Relaxed structures: I4/mmm In(101) on Fm-3m Fe3Si(111)

4 cells of In(101) on 3 of Fe3Si(111), with [1-1-1] along [1-21]; the film is strained by +3.9% and +3.2% in the plane and −6.0% along its normal. The learned potential PET-MAD placed the film on the substrate, for up to three pairs of terminations. DFT then relaxed up to 6 Å on each side of the interface, with the rest of the substrate held and the rest of the film rigid, and the same atoms of each slab alone.

The interface (36 Fe, 20 In and 12 Si atoms), relaxed in r2SCAN+rVV10:
68
Lattice="0 6.869 0 -5.9487 -3.4345 0 0 0 38.4" pbc="T T F"
Si -3.966 -2.29 7.102
Si -1.983 1.145 7.102
Si 0 4.579 7.102
Fe -1.983 -1.145 7.912
Fe -3.966 2.29 7.912
Fe 0 2.29 7.912
Fe -3.966 0 8.721
Fe 0 0 8.721
Fe -1.983 3.434 8.721
Fe -3.966 -2.29 9.53
Fe -1.983 1.145 9.53
Fe 0 4.579 9.53
Si -1.983 -1.145 10.34
Si -3.966 2.29 10.34
Si 0 2.29 10.34
Fe -3.966 0 11.15
Fe 0 0 11.15
Fe -1.983 3.434 11.15
Fe -3.966 -2.29 11.959
Fe -1.983 1.145 11.959
Fe 0 4.579 11.959
Fe -1.983 -1.145 12.769
Fe -3.966 2.29 12.769
Fe 0 2.29 12.769
Si -3.966 0 13.578
Si 0 0 13.578
Si -1.983 3.434 13.578
Fe -3.966 -2.288 14.385
Fe -1.985 1.15 14.374
Fe -0.002 4.582 14.388
Fe -1.986 -1.137 15.179
Fe -3.964 2.293 15.185
Fe -0.005 2.295 15.193
Fe -5.947 -3.417 16.009
Fe -3.982 0.002 16.019
Fe -1.977 3.443 16.026
Si -3.967 -2.283 16.792
Si -1.999 1.141 16.766
Si -5.947 1.174 16.809
Fe -1.992 -1.121 17.616
Fe -3.962 2.307 17.628
Fe -0.012 2.307 17.734
Fe -3.795 0.127 18.438
Fe -2.186 3.587 18.447
Fe -0.01 6.717 18.393
Fe -4.286 -2.07 19.223
Fe -1.709 1.393 19.195
Fe -0.017 4.158 19.25
In -1.772 -0.954 20.377
In -4.213 2.387 20.381
In -4.519 -0.478 21.33
In -1.562 3.105 21.3
In -4.091 3.835 23.229
In -1.174 5.669 23.428
In -3.86 0.764 23.801
In -0.765 2.007 23.81
In -5.768 -2.969 26.171
In -2.793 -1.252 26.171
In -5.768 0.465 26.171
In -2.793 2.183 26.171
In -4.785 -1.245 28.666
In -1.81 0.472 28.666
In -4.785 2.189 28.666
In -1.81 3.906 28.666
In -3.799 0.487 31.284
In -0.825 2.204 31.284
In -3.799 3.921 31.284
In -0.825 5.639 31.284

The strained slab of I4/mmm In(101) alone (20 In atoms), relaxed in r2SCAN+rVV10:
20
Lattice="0 6.869 0 -5.9487 -3.4345 0 0 0 24" pbc="T T F"
In -4.3 -1.225 6.94
In -1.325 0.493 6.94
In -4.3 2.21 6.94
In -1.325 3.927 6.94
In -3.325 0.486 9.504
In -0.35 2.203 9.504
In -3.325 3.92 9.504
In -0.35 5.638 9.504
In -5.324 -2.951 11.997
In -2.349 -1.233 11.997
In -5.324 0.484 11.997
In -2.349 2.201 11.997
In -4.341 -1.227 14.492
In -1.366 0.49 14.492
In -4.341 2.208 14.492
In -1.366 3.925 14.492
In -3.355 0.505 17.11
In -0.381 2.223 17.11
In -3.355 3.94 17.11
In -0.381 5.657 17.11

The interface (36 Fe, 20 In and 12 Si atoms), relaxed in r2SCAN+rVV10:
68
Lattice="0 6.869 0 -5.9487 -3.4345 0 0 0 38.4" pbc="T T F"
Fe -3.966 0 7.105
Fe 0 0 7.105
Fe -1.983 3.434 7.105
Si -3.966 -2.29 7.915
Si -1.983 1.145 7.915
Si 0 4.579 7.915
Fe -1.983 -1.145 8.724
Fe -3.966 2.29 8.724
Fe 0 2.29 8.724
Fe -3.966 0 9.534
Fe 0 0 9.534
Fe -1.983 3.434 9.534
Fe -3.966 -2.29 10.343
Fe -1.983 1.145 10.343
Fe 0 4.579 10.343
Si -1.983 -1.145 11.153
Si -3.966 2.29 11.153
Si 0 2.29 11.153
Fe -3.966 0 11.962
Fe 0 0 11.962
Fe -1.983 3.434 11.962
Fe -3.966 -2.29 12.772
Fe -1.983 1.145 12.772
Fe 0 4.579 12.772
Fe -1.983 -1.145 13.581
Fe -3.966 2.29 13.581
Fe 0 2.29 13.581
Si -3.967 -0.001 14.409
Si -1.984 3.435 14.409
Si 0.001 6.868 14.405
Fe -3.967 -2.289 15.23
Fe -1.983 1.144 15.167
Fe -0.002 4.579 15.229
Fe -1.984 -1.137 16.003
Fe -3.959 2.284 16.002
Fe -0.008 2.286 16.003
Fe -3.983 -0.012 16.861
Fe -5.931 3.424 16.851
Fe -1.984 3.455 16.86
Si -1.982 1.144 17.526
Si -3.971 -2.291 17.703
Si 0 4.582 17.701
Fe -1.986 -1.095 18.489
Fe -3.923 2.263 18.487
Fe -0.048 2.269 18.491
Fe -4.026 -0.039 19.184
Fe -5.89 3.402 19.169
Fe -1.989 3.507 19.183
In -1.98 1.146 20.511
In -5.468 -0.86 21.216
In -4.471 2.558 21.191
In -1.977 5.171 21.201
In -4.125 -2.295 23.57
In -1.141 -0.339 23.631
In -1.369 2.904 23.553
In -4.208 1.035 23.657
In -3.201 -0.566 26.102
In -0.226 1.151 26.102
In -3.201 2.868 26.102
In -0.226 4.585 26.102
In -5.192 -0.56 28.597
In -2.217 1.157 28.597
In -5.192 2.875 28.597
In -2.217 4.592 28.597
In -4.207 -2.262 31.215
In -1.232 -0.545 31.215
In -4.207 1.172 31.215
In -1.232 2.89 31.215

The interface (36 Fe, 20 In and 12 Si atoms), relaxed in r2SCAN+rVV10:
68
Lattice="0 6.869 0 -5.9487 -3.4345 0 0 0 38.4" pbc="T T F"
Fe -3.966 -2.29 7.05
Fe -1.983 1.145 7.05
Fe 0 4.579 7.05
Fe -1.983 -1.145 7.859
Fe -3.966 2.29 7.859
Fe 0 2.29 7.859
Fe -3.966 0 8.669
Fe 0 0 8.669
Fe -1.983 3.434 8.669
Si -3.966 -2.29 9.478
Si -1.983 1.145 9.478
Si 0 4.579 9.478
Fe -1.983 -1.145 10.288
Fe -3.966 2.29 10.288
Fe 0 2.29 10.288
Fe -3.966 0 11.097
Fe 0 0 11.097
Fe -1.983 3.434 11.097
Fe -3.966 -2.29 11.907
Fe -1.983 1.145 11.907
Fe 0 4.579 11.907
Si -1.983 -1.145 12.716
Si -3.966 2.29 12.716
Si 0 2.29 12.716
Fe -3.966 0 13.526
Fe 0 0 13.526
Fe -1.983 3.434 13.526
Fe -3.966 -2.289 14.314
Fe -1.986 1.144 14.311
Fe -0.001 4.581 14.311
Fe -0.003 2.29 15.14
Fe -1.983 -1.145 15.161
Fe -3.967 2.289 15.161
Si -3.974 -0.005 16.011
Si -0.001 0.008 16.012
Si -1.981 3.432 16.013
Fe -1.995 1.139 16.696
Fe -3.961 4.576 16.701
Fe -0.004 4.59 16.695
Fe -3.968 2.29 17.628
Fe -0.004 2.291 17.553
Fe -1.986 5.721 17.634
Fe -4.015 -0.028 18.506
Fe -0.004 0.056 18.504
Fe -1.94 3.406 18.515
Si -2.049 1.101 18.968
Si -3.905 4.548 18.98
Si -0.001 4.654 18.966
In -0.015 2.307 20.578
In -3.43 0.376 21.245
In -5.901 2.776 21.23
In -2.686 3.58 21.248
In -2.001 5.649 23.531
In -4.848 -2.788 23.713
In -5.16 0.529 23.7
In -1.879 2.056 23.707
In -4.004 -1.251 26.23
In -1.03 0.466 26.23
In -4.004 2.183 26.23
In -1.03 3.9 26.23
In -3.021 0.472 28.726
In -0.046 2.19 28.726
In -3.021 3.907 28.726
In -0.046 5.624 28.726
In -5.01 0.487 31.343
In -2.035 2.205 31.343
In -5.01 3.922 31.343
In -2.035 5.639 31.343

The slab of Fm-3m Fe3Si(111) alone (36 Fe and 12 Si atoms), relaxed in r2SCAN+rVV10:
48
Lattice="0 6.869 0 -5.9487 -3.4345 0 0 0 25.6" pbc="T T F"
Fe -3.966 -2.29 6.729
Fe -1.983 1.145 6.729
Fe 0 4.579 6.729
Fe -1.983 -1.145 7.538
Fe -3.966 2.29 7.538
Fe 0 2.29 7.538
Fe -3.966 0 8.348
Fe 0 0 8.348
Fe -1.983 3.434 8.348
Si -3.966 -2.29 9.157
Si -1.983 1.145 9.157
Si 0 4.579 9.157
Fe -1.983 -1.145 9.967
Fe -3.966 2.29 9.967
Fe 0 2.29 9.967
Fe -3.966 0 10.776
Fe 0 0 10.776
Fe -1.983 3.434 10.776
Fe -3.966 -2.29 11.586
Fe -1.983 1.145 11.586
Fe 0 4.579 11.586
Si -1.983 -1.145 12.395
Si -3.966 2.29 12.395
Si 0 2.29 12.395
Fe -3.966 0 13.205
Fe 0 0 13.205
Fe -1.983 3.434 13.205
Fe -5.948 1.144 13.986
Fe -1.982 1.144 13.986
Fe -3.965 4.579 13.986
Fe -5.945 -1.147 14.838
Fe -3.962 2.287 14.838
Fe -1.979 5.722 14.838
Si -3.963 -0.002 15.655
Si -5.946 3.433 15.655
Si -1.98 3.433 15.655
Fe -5.947 1.144 16.366
Fe -1.982 1.144 16.366
Fe -3.964 4.578 16.366
Fe -1.983 -1.145 17.317
Fe -3.966 2.29 17.317
Fe 0 2.29 17.317
Fe -3.964 -0.001 18.18
Fe -5.947 3.434 18.18
Fe -1.982 3.434 18.18
Si -5.947 1.144 18.66
Si -1.982 1.144 18.66
Si -3.964 4.579 18.66
